Relaxed point defects in AlSbTeCd (Pmn21)

Each is one defect in a periodic cell, named by the atoms that it adds and removes. Nearby atoms may have rearranged, and its site needn't be the most stable one. Unless it was free, the lattice is the bulk crystal's, which may come from another functional.

Zn in place of one Cd atom (Al12Cd11Sb12Te12Zn, charge +2), relaxed in r2SCAN+rVV10:
48
Lattice="0 8.9712 -6.3542 0 8.9712 6.3542 13.2854 0 0" pbc="T T T"
Sb 11.083 9.947 -4.977
Sb 6.692 9.989 -4.916
Sb 2.288 10.314 -4.914
Al 2.083 8.157 -3.435
Al 6.617 7.927 -3.255
Al 11.047 7.909 -3.283
Cd 6.708 12.118 -3.173
Cd 10.978 12.077 -3.248
Cd 2.29 12.318 -3.036
Sb 4.314 7.933 -1.903
Sb 8.853 7.898 -1.778
Sb 13.27 7.915 -1.826
Te 4.5 3.392 -1.476
Te 13.237 3.408 -1.518
Te 13.203 12.205 -1.457
Te 8.817 3.3 -1.447
Te 8.903 12.203 -1.369
Te 4.511 12.304 -1.379
Cd 4.42 14.861 -0.177
Al 8.863 1.029 -0.096
Al 4.502 1.146 -0.061
Cd 4.46 5.882 -0.052
Al 13.258 9.921 -0.078
Al 4.451 9.962 -0.146
Cd 8.595 14.706 -0.068
Al 0.064 1.243 0.01
Cd 0.064 5.842 0.003
Cd 8.885 5.779 -0.004
Al 8.929 9.899 -0.035
Zn 12.834 13.983 0.334
Te 1.638 15.421 0.711
Sb 6.668 9.93 1.346
Sb 2.224 9.974 1.346
Sb 11.156 9.815 1.548
Te 6.656 5.617 1.723
Te 11.136 5.591 1.748
Te 2.273 5.694 1.743
Te 10.822 14.561 1.742
Te 6.448 14.612 1.75
Al 6.766 7.911 3.029
Al 2.431 7.95 3.06
Cd 6.663 12.078 3.068
Cd 10.979 12.056 3.14
Al 11.176 7.726 3.29
Cd 2.249 11.774 3.388
Sb 8.892 7.908 4.628
Sb 4.599 8.095 4.554
Sb 0.34 8.03 4.778

Zn in place of one Cd atom (Al24Cd23Sb24Te24Zn), relaxed in r2SCAN+rVV10:
96
Lattice="0 8.9712 -12.7083 0 -8.9712 -12.7083 -13.2854 8.9712 0" pbc="T T T"
Sb -2.205 1.024 -24.006
Te -6.644 5.654 -23.69
Cd -6.638 3.159 -22.285
Cd -2.186 3.174 -22.251
Al -11.07 7.936 -22.325
Sb 0.001 -0.975 -20.833
Sb -8.851 7.968 -20.841
Te -8.85 3.328 -20.509
Te -4.429 3.328 -20.511
Te -0.001 3.441 -20.436
Al -4.429 1.051 -19.153
Al 0.001 1.096 -19.151
Al -8.855 10.021 -19.152
Cd 0.001 -3.151 -19.106
Cd -8.84 5.821 -19.094
Cd -4.396 5.821 -19.1
Sb -6.643 1.014 -17.665
Sb -2.215 1.019 -17.666
Sb -11.069 9.994 -17.666
Te -2.104 5.668 -17.421
Te -2.218 -3.311 -17.334
Te -11.065 5.661 -17.334
Te -6.613 5.655 -17.329
Al -6.648 -1.037 -15.974
Al -2.214 -1.032 -15.975
Cd -2.196 3.195 -15.951
Al -11.069 7.941 -15.977
Al -6.633 7.935 -15.973
Al -2.194 7.924 -16.001
Cd -11.087 12.171 -15.953
Cd -11.068 3.166 -15.922
Cd -6.632 3.161 -15.919
Sb -8.874 -1.015 -14.501
Sb -4.43 -1.003 -14.488
Sb -13.284 7.97 -14.49
Sb -8.854 7.969 -14.491
Sb -4.407 7.956 -14.5
Te -13.284 3.329 -14.155
Te -8.851 3.33 -14.156
Te -4.404 3.329 -14.16
Te -13.284 12.303 -14.152
Te -8.88 12.299 -14.161
Al -8.871 1.045 -12.807
Al -4.412 1.047 -12.794
Al -13.284 1.05 -12.799
Al -13.283 10.02 -12.798
Al -8.873 10.017 -12.795
Al -4.413 10.016 -12.806
Cd -4.427 -3.151 -12.746
Cd 0.001 -3.149 -12.749
Cd -8.857 5.823 -12.746
Cd -4.423 5.819 -12.745
Cd 0.001 5.823 -12.744
Cd -8.861 14.79 -12.746
Sb -11.078 1.025 -11.297
Sb -6.645 1.012 -11.329
Sb -2.198 0.993 -11.29
Sb -11.085 9.966 -11.288
Sb -6.64 9.983 -11.329
Te -2.215 -3.322 -10.983
Te -11.07 5.649 -10.982
Te -6.64 5.655 -10.982
Te -2.21 5.656 -10.972
Te -11.074 14.627 -10.972
Al -2.192 -1.065 -9.591
Al -6.641 -1.036 -9.63
Cd -6.645 3.159 -9.578
Cd -2.215 3.158 -9.568
Al -11.091 7.907 -9.592
Al -6.643 7.936 -9.63
Al -2.213 7.936 -9.617
Cd -11.069 12.13 -9.566
Cd -11.099 3.174 -9.541
Sb -4.43 -1.004 -8.138
Sb -8.854 7.968 -8.138
Sb -4.432 7.97 -8.134
Sb -13.284 7.84 -8.047
Te -8.854 3.325 -7.804
Te -4.433 3.329 -7.802
Te -0.001 3.301 -7.799
Zn 0.001 -3.17 -6.372
Al -4.429 1.048 -6.448
Al 0.001 1.011 -6.446
Cd -8.886 5.82 -6.394
Cd -4.443 5.822 -6.387
Al -8.855 10.019 -6.447
Sb -6.641 1.013 -4.957
Sb -2.213 1.019 -4.96
Sb -11.071 9.994 -4.961
Te -11.179 5.672 -4.715
Te -6.67 5.654 -4.623
Al -11.087 7.927 -3.294
Cd -6.651 3.161 -3.211
Cd -2.214 3.164 -3.215
Sb -13.282 7.969 -1.782
Te -4.432 3.328 -1.449
